Relaxed structures from a DFT study of EtOH adsorbed on bare β-Si3N4(0001)

They can include metastable forms and reference structures, such as a clean host or a free molecule. Learned potentials proposed many of the starting structures, and made any amorphous part.

A slab (C2H24N60OSi45), relaxed in r2SCAN+rVV10 with the first 60 atoms held:
132
Lattice="13.1581 0 0 -6.5791 11.3953 0 0 0 28" pbc="T T F"
H 10.907 0.976 5
H 6.859 1.361 5
H 1.971 1.461 5
H 4.328 4.775 5
H 0.28 5.159 5
H 8.55 5.26 5
H -2.251 8.573 5
H 6.859 8.957 5
H 1.971 9.058 5
H 4.546 1.866 5.36
H -0.657 2.727 5.36
H 9.268 3.005 5.359
H -2.033 5.664 5.36
H 5.922 6.525 5.36
H 2.689 6.803 5.359
H 4.546 9.463 5.36
H -0.657 10.323 5.36
H -3.89 10.602 5.359
N 8.772 0 6.197
Si 10.487 0.212 6.197
Si 7.731 1.379 6.197
Si 1.52 2.207 6.197
N -0.203 2.392 6.197
N 4.609 2.426 6.197
N 8.752 2.779 6.197
N 2.193 3.798 6.197
Si 3.908 4.011 6.197
Si 1.152 5.177 6.197
Si 8.099 6.006 6.197
N -1.97 6.225 6.197
N 6.376 6.191 6.197
N 2.173 6.577 6.197
N -4.386 7.597 6.197
Si -2.672 7.809 6.197
Si 7.731 8.975 6.197
Si 1.52 9.804 6.197
N -0.203 9.989 6.197
N 4.609 10.023 6.197
N -4.406 10.375 6.197
N 4.386 0 7.649
N 10.985 1.02 7.649
N 1.97 1.372 7.649
N 6.782 1.406 7.649
Si 5.059 1.591 7.649
Si -1.152 2.42 7.649
Si 9.251 3.586 7.649
N -2.193 3.799 7.649
N 4.406 4.818 7.649
N 0.203 5.205 7.649
N 8.549 5.171 7.649
Si -1.52 5.389 7.649
Si 5.427 6.218 7.649
Si 2.672 7.384 7.649
N 4.386 7.597 7.649
N -2.173 8.617 7.649
N 1.97 8.969 7.649
N 6.782 9.003 7.649
Si 5.059 9.188 7.649
Si -1.152 10.017 7.649
Si -3.908 11.183 7.649
N 8.773 0.001 9.118
Si 10.501 0.181 9.068
Si 7.746 1.405 9.072
Si 1.502 2.189 9.126
N -0.228 2.358 9.113
N 4.651 2.416 9.111
N 8.743 2.818 9.114
N 2.197 3.788 9.117
Si 3.92 3.983 9.07
Si 1.171 5.192 9.069
Si 8.064 6.006 9.073
N -1.931 6.211 9.112
N 6.345 6.158 9.113
N 2.155 6.617 9.109
N -4.385 7.595 9.122
Si -2.655 7.781 9.073
Si 7.748 9.003 9.072
Si 1.485 9.805 9.071
N -0.236 9.956 9.115
N 4.656 10.014 9.114
N -4.418 10.414 9.108
N 10.908 1.032 10.541
N 6.817 1.332 10.545
N 4.318 4.833 10.535
N 0.236 5.118 10.535
N 8.589 5.227 10.544
N -2.243 8.608 10.548
N 6.812 8.914 10.542
N 2.019 9.043 10.543
N 4.383 0.003 10.588
N 1.951 1.405 10.611
Si 5.079 1.583 10.631
Si -1.184 2.422 10.573
Si 9.244 3.611 10.634
N -2.196 3.803 10.606
Si -1.486 5.386 10.631
Si 5.396 6.203 10.632
Si 2.662 7.411 10.633
N 4.379 7.598 10.586
Si 5.082 9.169 10.633
Si -1.183 10.003 10.637
Si -3.915 11.203 10.634
Si 7.954 1.464 11.792
Si 3.849 3.783 11.784
Si 1.407 5.249 11.759
Si 7.896 6.129 11.799
Si -2.711 7.556 11.794
Si -5.201 9.015 11.788
Si 1.322 9.95 11.792
Si 3.862 11.359 11.777
N -0.213 2.385 11.983
N 4.652 2.417 12.023
N 8.775 2.816 12.044
N -1.927 6.182 12.045
N 6.317 6.17 12.04
N 2.155 6.639 12.029
N -0.257 9.985 12.044
N 4.646 9.991 12.036
N -4.318 10.32 12.008
Si 1.476 2.156 12.113
N 2.192 3.809 12.23
N 8.77 7.552 12.266
N 2.19 11.392 12.254
H -0.677 2.782 12.794
O 1.743 1.396 13.489
H 3.69 0.694 13.575
C 2.869 0.936 14.247
H 2.542 0.017 14.735
H 3.65 2.878 14.773
C 3.284 1.974 15.262
H 4.091 1.578 15.882
H 2.449 2.242 15.912
